Relaxed structures: P-3m1 PtSe2(0001) on Pmc21 InGaN2(010) [wurtzite (10-10)]

3 cells of PtSe2(0001) on 2 of InGaN2(010), with [01-10] along [10-1]; the film is strained by +3.4% and −2.6% in the plane and −0.2% along its normal. The learned potential PET-MAD placed the film on the substrate, for up to three pairs of terminations. DFT then relaxed up to 6 Å on each side of the interface, with the rest of the substrate held and the rest of the film rigid, and the same atoms of each slab alone.

The strained slab of P-3m1 PtSe2(0001) alone (9 Pt and 18 Se atoms), relaxed in r2SCAN+rVV10:
27
Lattice="3.3411 5.4497 0 -3.3411 5.4497 0 0 0 26.88" pbc="T T F"
Se -0.657 1.808 6.875
Se -0.657 5.441 6.875
Se -0.656 9.074 6.876
Pt -1.808 3.625 8.177
Pt 1.533 5.441 8.177
Pt -1.808 7.258 8.177
Se 0.38 3.623 9.459
Se -2.961 5.44 9.46
Se 0.38 7.256 9.46
Se -0.859 1.811 12.14
Se -0.859 5.444 12.14
Se -0.859 9.077 12.14
Pt -2.005 3.628 13.439
Pt 1.337 5.444 13.439
Pt -2.005 7.261 13.439
Se 0.191 3.627 14.736
Se -3.15 5.444 14.736
Se 0.191 7.261 14.736
Se -1.042 1.806 17.422
Se -1.042 5.439 17.422
Se -1.042 9.072 17.422
Pt -2.194 3.623 18.704
Pt 1.147 5.44 18.704
Pt -2.194 7.256 18.704
Se -0.004 3.622 20.005
Se -0.004 7.255 20.005
Se -0.004 10.889 20.005

The interface (16 Ga, 16 In, 32 N, 9 Pt and 18 Se atoms), relaxed in r2SCAN+rVV10:
91
Lattice="3.3411 5.4497 0 -3.3411 5.4497 0 0 0 50.4" pbc="T T F"
N -1.671 3.511 6.753
N 1.67 3.511 6.753
Ga -1.673 5.277 7.119
Ga 1.668 5.277 7.119
N -0.003 0.595 7.702
In 0.001 2.744 7.701
N -0.003 6.044 7.702
In 0.001 8.194 7.701
N -0.002 3.261 9.864
In -0.003 5.421 9.854
N -0.002 8.711 9.864
In -0.003 10.87 9.854
Ga -1.671 2.728 10.766
Ga 1.67 2.728 10.766
N -1.673 6.23 10.877
N 1.668 6.23 10.877
N -1.671 3.499 12.555
N 1.671 3.499 12.555
Ga -1.671 5.442 12.654
Ga 1.671 5.442 12.654
N 0 0.553 13.563
In 0 2.724 13.629
N 0 6.003 13.563
In 0 8.173 13.629
N 0 3.278 15.719
In 0 5.449 15.653
N 0 8.728 15.719
In 0 10.898 15.653
Ga -1.671 8.167 16.627
Ga 1.671 8.167 16.627
N -1.671 6.223 16.726
N 1.671 6.223 16.726
N -1.671 3.499 18.404
N 1.671 3.499 18.404
Ga -1.671 5.442 18.503
Ga 1.671 5.442 18.503
N 0 0.553 19.412
N 0 6.003 19.412
In 0 2.724 19.477
In 0 8.173 19.477
In 0 5.449 21.501
In 0 10.898 21.501
N 0 3.278 21.567
N 0 8.728 21.567
Ga -1.671 8.167 22.476
Ga 1.671 8.167 22.476
N -1.671 6.223 22.575
N 1.671 6.223 22.575
N -1.673 3.505 24.258
N 1.665 3.496 24.256
Ga 1.673 5.444 24.344
Ga -1.671 5.452 24.36
N -0.011 0.545 25.249
N 0.014 6.001 25.235
In -0.007 2.704 25.305
In -0.003 8.159 25.303
N 0.013 3.309 27.439
In 0.052 5.457 27.35
In 3.314 5.458 27.379
N -0.044 8.761 27.432
Ga -1.685 7.987 28.114
Ga 1.652 8.185 28.201
N -1.647 6.152 28.262
N 1.676 6.333 28.369
Se -1.854 3.767 30.644
Se 1.413 5.561 30.63
Se -1.916 7.555 30.718
Pt -3.071 5.624 31.909
Pt 0.296 7.433 31.944
Pt 0.287 3.807 32.081
Se -0.849 9.289 33.227
Se -0.916 1.874 33.282
Se -0.893 5.666 33.279
Se 1.196 1.957 35.906
Se -2.145 3.774 35.906
Se 1.196 5.59 35.906
Pt 0.051 0.141 37.204
Pt 0.051 3.774 37.204
Pt 0.051 7.407 37.204
Se -1.095 1.957 38.501
Se 2.247 3.774 38.501
Se -1.095 5.591 38.501
Se 1.013 1.952 41.188
Se 1.013 5.586 41.188
Se 1.013 9.219 41.188
Pt -0.138 3.77 42.469
Pt 3.203 5.586 42.469
Pt -0.138 7.403 42.469
Se 2.051 3.769 43.77
Se -1.29 5.585 43.77
Se 2.051 7.402 43.77
